Relaxed structures from a DFT study of the etch step (*O)2Si(OH)2 + HF(g) + H2O(g) → (*O)SiF(OH)2 + *OH + H2O(g) (HF breaking the Si-O back bond, with H2O as the proton's relay) on α-quartz SiO2(0001) with 9.7 geminal silanols per nm²

They can include metastable forms and reference structures, such as a clean host or a free molecule. Learned potentials proposed many of the starting structures, and made any amorphous part.

A slab (FH29O84Si35), relaxed in r2SCAN+rVV10 with the first 56 atoms held:
149
Lattice="12.8783 0 0 -6.4392 11.153 0 0 0 25" pbc="T T F"
O 4.898 0.035 6
H 0.004 0.703 6.009
O 0.299 1.628 6
H 8.283 2.296 6.009
O 8.578 3.222 6
H 3.683 3.89 6.009
O 3.978 4.815 6
H -0.916 5.483 6.009
O -0.621 6.408 6
H 7.363 7.076 6.009
O 7.658 8.001 6
H 2.764 8.669 6.009
O 3.058 9.595 6
H -1.836 10.263 6.009
H 6.634 0.006 6.192
H 2.035 1.599 6.192
H 10.314 3.192 6.192
H 5.714 4.786 6.192
H 1.115 6.379 6.192
H -3.484 7.972 6.192
H 4.794 9.565 6.192
O 7.541 0.274 6.441
O 2.942 1.867 6.441
O -1.658 3.46 6.441
O 6.621 5.054 6.441
O 2.022 6.647 6.441
O -2.578 8.24 6.441
O 5.701 9.833 6.441
Si 4.106 0.968 7.098
Si -0.493 2.562 7.098
Si 7.786 4.155 7.098
Si 3.186 5.748 7.098
Si -1.413 7.342 7.098
Si 6.866 8.935 7.098
Si 2.267 10.528 7.098
O 9.677 0.514 7.697
O 5.077 2.107 7.697
O 0.478 3.7 7.697
O 8.757 5.293 7.697
O 4.157 6.887 7.697
O -0.442 8.48 7.697
O -5.042 10.073 7.697
O -0.869 1.538 8.291
O 7.41 3.131 8.291
O 2.81 4.724 8.291
O -1.789 6.317 8.291
O 6.49 7.911 8.291
O 1.891 9.504 8.291
O -2.709 11.097 8.291
Si 10.744 0.739 8.89
Si 6.144 2.333 8.89
Si 1.545 3.926 8.89
Si -3.054 5.519 8.89
Si 5.224 7.113 8.89
Si 0.625 8.706 8.89
Si -3.974 10.299 8.89
O 6.622 0.91 9.475
O 2.041 2.526 9.527
O 10.3 4.104 9.489
O 5.702 5.699 9.495
O 1.119 7.296 9.492
O -3.482 8.887 9.484
O 4.784 10.47 9.476
O 10.048 1.575 10.084
O 5.478 3.164 10.103
O 0.853 4.77 10.082
O 9.146 6.377 10.097
O 4.484 7.932 10.062
O -0.065 9.54 10.092
O -4.657 11.141 10.085
Si 1.743 1.468 10.719
Si 9.999 3.067 10.69
Si 5.422 4.66 10.7
Si 0.84 6.258 10.697
Si -3.761 7.876 10.713
Si 4.425 9.425 10.656
Si -0.122 11.037 10.685
O 4.854 0.111 11.323
O 0.265 1.7 11.332
O 8.543 3.304 11.341
O 2.949 9.69 11.255
O 3.959 4.838 11.358
O -0.607 6.494 11.369
O 7.688 8.174 11.405
O 7.415 0.125 11.85
O -1.764 3.285 11.839
O 6.547 4.911 11.834
O 1.972 6.46 11.835
O -2.612 8.098 11.831
O 5.49 9.585 11.843
O 2.839 1.651 11.903
Si 2.319 10.607 12.429
Si 4.157 0.95 12.513
Si -0.449 2.603 12.462
Si 7.849 4.219 12.481
Si 3.261 5.752 12.494
Si -1.309 7.421 12.488
Si 6.859 9.04 12.494
O 9.824 0.564 12.906
O 0.585 3.731 12.97
O 8.911 5.308 13.017
O 4.336 6.821 13.022
O -0.253 8.512 13.038
O -5.134 10.3 12.977
O 5.187 2.056 13.088
O 1.976 9.723 13.74
H -5.555 10.81 13.68
O -2.628 11.113 13.741
O -0.849 1.724 13.763
O 7.408 3.338 13.757
O 2.809 4.868 13.777
O -1.752 6.554 13.779
O 6.486 8.138 13.783
Si 10.734 0.855 14.224
Si 6.199 2.42 14.301
Si 1.511 4.043 14.258
Si -3.033 5.703 14.281
Si 5.266 7.214 14.293
Si 0.771 8.791 14.267
O 1.533 7.485 14.851
O 4.954 10.715 14.904
O 7.008 1.174 14.952
O 2.148 2.73 14.978
O -2.337 4.458 15.047
O 6.054 5.985 14.995
H 1.083 6.652 15.102
H 4.535 9.858 15.107
H 8.889 1.594 15.234
O 9.843 1.799 15.223
H 10.155 3.565 15.157
H 5.661 5.12 15.216
O 8.984 6.703 15.249
Si -3.058 10.755 15.232
H 6.594 0.347 15.256
H -0.339 4.814 15.261
O 0.625 4.959 15.286
H 8.024 6.546 15.262
H 3.37 7.848 15.266
O 4.32 8.064 15.319
H 1.563 2.068 15.36
O 5.37 3.337 15.377
H -3.299 8.428 15.443
O -0.014 9.625 15.428
F -4.592 11.105 15.499
H 4.467 3.041 15.554
O -2.761 9.224 15.639
H -0.905 9.298 15.647
O 4.275 0.568 16.188
H 4.307 0.395 17.13

A slab (FH29O84Si35), relaxed in r2SCAN+rVV10 with the first 56 atoms held:
149
Lattice="12.8783 0 0 -6.4392 11.153 0 0 0 25" pbc="T T F"
O 4.898 0.035 6
H 0.004 0.703 6.009
O 0.299 1.628 6
H 8.283 2.296 6.009
O 8.578 3.221 6
H 3.683 3.89 6.009
O 3.978 4.815 6
H -0.916 5.483 6.009
O -0.621 6.408 6
H 7.363 7.076 6.009
O 7.658 8.001 6
H 2.764 8.669 6.009
O 3.058 9.595 6
H -1.836 10.263 6.009
H 6.634 0.006 6.192
H 2.035 1.599 6.192
H 10.314 3.192 6.192
H 5.714 4.786 6.192
H 1.115 6.379 6.192
H -3.484 7.972 6.192
H 4.794 9.565 6.192
O 7.541 0.274 6.441
O 2.942 1.867 6.441
O -1.658 3.46 6.441
O 6.621 5.053 6.441
O 2.022 6.647 6.441
O -2.578 8.24 6.441
O 5.701 9.833 6.441
Si 4.106 0.968 7.098
Si -0.493 2.562 7.098
Si 7.786 4.155 7.098
Si 3.187 5.748 7.098
Si -1.413 7.341 7.098
Si 6.866 8.935 7.098
Si 2.267 10.528 7.098
O 9.677 0.513 7.697
O 5.077 2.107 7.697
O 0.478 3.7 7.697
O 8.757 5.293 7.697
O 4.157 6.887 7.697
O -0.442 8.48 7.697
O -5.042 10.073 7.697
O -0.869 1.538 8.291
O 7.41 3.131 8.291
O 2.81 4.724 8.291
O -1.789 6.317 8.291
O 6.49 7.911 8.291
O 1.891 9.504 8.291
O -2.709 11.097 8.291
Si 10.744 0.739 8.89
Si 6.144 2.333 8.89
Si 1.545 3.926 8.89
Si -3.054 5.519 8.89
Si 5.225 7.113 8.89
Si 0.625 8.706 8.89
Si -3.974 10.299 8.89
O -3.453 8.877 9.428
O 6.621 0.923 9.503
O 2.006 2.497 9.47
O 10.289 4.102 9.495
O 5.682 5.683 9.463
O 1.061 7.289 9.532
O 4.808 10.491 9.515
O 10.027 1.568 10.074
O 5.453 3.174 10.079
O 0.829 4.749 10.08
O 9.148 6.375 10.087
O 4.593 7.954 10.115
O -0.063 9.551 10.084
O -4.619 11.121 10.124
Si 1.763 1.477 10.697
Si 9.993 3.054 10.689
Si 5.412 4.665 10.686
Si 0.766 6.227 10.72
Si -3.728 7.882 10.666
Si 4.554 9.448 10.726
Si -0.078 11.033 10.71
O 7.722 8.201 11.327
O 4.924 0.098 11.422
O 0.309 1.65 11.38
O 8.539 3.276 11.358
O 3.956 4.863 11.356
O -0.677 6.416 11.427
O 3.086 9.632 11.372
O 7.516 0.086 11.821
O 2.925 1.771 11.783
O -1.745 3.24 11.815
O 6.563 4.942 11.787
O -2.594 8.131 11.784
O 1.889 6.398 11.865
O 5.675 9.682 11.879
Si 4.267 1.165 12.439
Si 7.874 4.276 12.443
Si -0.441 2.576 12.475
Si 3.191 5.708 12.502
Si -1.356 7.414 12.511
Si 6.935 8.907 12.54
Si 2.37 10.553 12.487
O 5.383 2.295 12.794
O 8.984 5.357 12.887
O 9.871 0.497 13.001
O 0.593 3.705 12.967
O -0.251 8.479 13.001
O 4.149 6.836 13.092
O -4.987 9.856 13.447
O 6.443 7.788 13.57
O -0.854 1.75 13.802
O 7.442 3.524 13.813
O 2.804 4.786 13.777
O 1.94 9.699 13.788
O 3.893 0.501 13.874
O -1.887 6.692 13.862
Si 6.219 2.524 14.175
Si 10.75 0.882 14.303
H 3.22 1.025 14.333
Si 1.502 3.98 14.275
Si -3.067 5.654 14.26
Si 5.171 7.153 14.301
Si 0.658 8.849 14.289
O 6.996 1.249 14.794
O -2.226 4.404 14.861
H 6.582 0.395 15.036
O 2.176 2.661 14.956
H 10.235 3.552 15.105
O 5.813 5.914 15.115
O 1.343 7.602 15.055
Si -4.692 9.864 15.054
O 5.01 10.821 15.105
H 8.868 1.657 15.22
H 4.296 3.053 15.237
H 5.425 5.027 15.241
H 7.831 5.99 15.222
H 0.933 6.736 15.227
H -1.182 9.754 15.241
H 4.674 9.906 15.234
O 9.826 1.836 15.257
H 1.67 1.913 15.329
O 5.239 3.273 15.253
H -0.349 4.737 15.253
O 0.616 4.886 15.303
O 8.754 6.288 15.328
H 3.415 8.069 15.281
O 4.376 8.216 15.266
F -3.141 9.608 15.297
O -0.218 9.837 15.257
O 1.326 0.181 15.631
H 0.349 0.199 15.675
O 7.422 8.761 15.942
H 7.865 7.899 15.958
